Relaxed structures: I41/amd Sn(100) on R-3m SrNiF6(11-20)

3 cells of Sn(100) on 2 of SrNiF6(11-20), with [011] along [0001]; the film is strained by −0.4% and −3.3% in the plane and +1.3% along its normal. The learned potential PET-MAD placed the film on the substrate, for up to three pairs of terminations. DFT then relaxed up to 6 Å on each side of the interface, with the rest of the substrate held and the rest of the film rigid, and the same atoms of each slab alone.

The interface (F72Ni12Sn24Sr12), relaxed in r2SCAN+rVV10:
120
Lattice="3.1424 5.8058 0 -6.1036 5.8058 0 0 0 46.08" pbc="T T F"
F -4.9 5.128 7.138
F -0.277 5.128 7.138
F -2.716 6.511 7.121
F 1.907 6.511 7.121
F -2.979 4.227 8.294
F 1.644 4.227 8.294
Ni -3.794 5.814 8.325
Ni 0.829 5.814 8.325
F -4.609 7.401 8.321
F 0.014 7.401 8.321
Sr -0.744 2.912 8.528
Sr -2.224 8.718 8.528
F -4.88 5.171 9.606
F -0.257 5.171 9.606
F -2.683 6.445 9.59
F 1.94 6.445 9.59
F 0.445 2.3 10.744
F -1.943 3.526 10.736
F -1.035 8.105 10.744
F -3.423 9.331 10.736
Sr -1.486 5.809 11.933
Sr 3.137 5.809 11.933
Ni -3.054 2.907 11.975
Ni 1.569 2.907 11.975
F -3.8 4.515 11.972
F 0.823 4.515 11.972
F -3.787 7.105 11.958
F 0.836 7.105 11.958
F 0.437 2.296 13.195
F -1.918 3.51 13.195
F -1.043 8.102 13.195
F -3.398 9.315 13.195
F -4.926 5.199 14.262
F -0.303 5.199 14.262
F -2.658 6.412 14.262
F 1.965 6.412 14.262
Sr -0.74 2.903 15.489
F -3.057 4.187 15.489
F 1.566 4.187 15.489
Ni -3.792 5.806 15.489
Ni 0.831 5.806 15.489
F -4.527 7.424 15.489
F 0.095 7.424 15.489
Sr -2.221 8.709 15.489
F -4.926 5.199 16.716
F -0.303 5.199 16.716
F -2.658 6.412 16.716
F 1.965 6.412 16.716
F 0.437 2.296 17.783
F -1.918 3.51 17.783
F -1.043 8.102 17.783
F -3.398 9.315 17.783
Sr 0 0 19.01
Ni -3.052 2.903 19.01
Ni 1.571 2.903 19.01
F -3.787 4.521 19.01
F 0.836 4.521 19.01
Sr -1.481 5.806 19.01
F -3.797 7.09 19.01
F 0.826 7.09 19.01
F 0.437 2.296 20.237
F -1.918 3.51 20.237
F -1.043 8.102 20.237
F -3.398 9.315 20.237
F -4.926 5.199 21.304
F -0.303 5.199 21.304
F -2.658 6.412 21.304
F 1.965 6.412 21.304
Sr -0.752 2.868 22.456
F -3.019 4.191 22.521
F 1.644 4.16 22.474
Ni -3.788 5.795 22.538
Ni 0.869 5.758 22.527
Sr -2.2 8.697 22.501
F -4.568 7.401 22.607
F 0.066 7.356 22.654
F -0.18 5.011 23.782
F -4.867 5.108 23.811
F 2.015 6.39 23.764
F -2.682 6.47 23.807
F -1.934 3.464 24.824
F -3.693 9.473 25.082
F 0.426 2.247 25.326
F -1.354 8.105 25.256
Sr -1.347 5.756 25.667
Sr -2.937 11.571 25.838
Ni -2.909 2.944 26.234
F 0.856 7.051 26.191
F -3.548 4.646 26.411
Ni -4.324 8.457 26.377
F -2.9 8.911 27.486
F -1.062 3.962 27.59
F -5.015 7.365 27.701
F 1.918 5.333 27.97
F -1.97 6.375 28.04
F -0.312 8.391 28.005
Sn -2.012 8.13 29.193
Sn -1.399 4.653 29.472
Sn 0.962 2.027 29.957
Sn 1.762 4.953 29.956
Sn -4.305 5.081 30.195
Sn -2.01 1.933 30.506
Sn -3.807 4.846 33.033
Sn -3.221 7.757 32.991
Sn -0.161 1.932 33.084
Sn -0.755 4.825 33.144
Sn 2.327 4.839 33.189
Sn -0.209 7.711 33.155
Sn 0.707 1.945 36.099
Sn -4.656 4.839 36.097
Sn -1.574 4.839 36.097
Sn 1.508 4.839 36.097
Sn -2.314 7.75 36.099
Sn 0.767 7.75 36.099
Sn -0.041 1.939 39.018
Sn -3.925 4.851 39.018
Sn -0.843 4.851 39.018
Sn 2.239 4.851 39.018
Sn -3.062 7.745 39.018
Sn 0.02 7.745 39.018

The strained slab of I41/amd Sn(100) alone (Sn24), relaxed in r2SCAN+rVV10:
24
Lattice="3.1424 5.8058 0 -6.1036 5.8058 0 0 0 22.4" pbc="T T F"
Sn 0.669 1.958 6.722
Sn -2.353 7.764 6.722
Sn 0.729 7.764 6.72
Sn -4.474 4.862 6.753
Sn -1.392 4.862 6.755
Sn 1.69 4.862 6.751
Sn 0.232 1.945 9.678
Sn -3.975 4.864 9.704
Sn -0.893 4.864 9.705
Sn 2.189 4.864 9.703
Sn -2.789 7.751 9.678
Sn 0.293 7.751 9.676
Sn 0.818 1.96 12.677
Sn -4.545 4.854 12.675
Sn -1.463 4.854 12.675
Sn 1.619 4.854 12.675
Sn -2.204 7.766 12.677
Sn 0.878 7.766 12.677
Sn 0.07 1.954 15.595
Sn -3.814 4.867 15.596
Sn -0.732 4.867 15.596
Sn 2.35 4.867 15.596
Sn -2.951 7.76 15.595
Sn 0.131 7.76 15.595
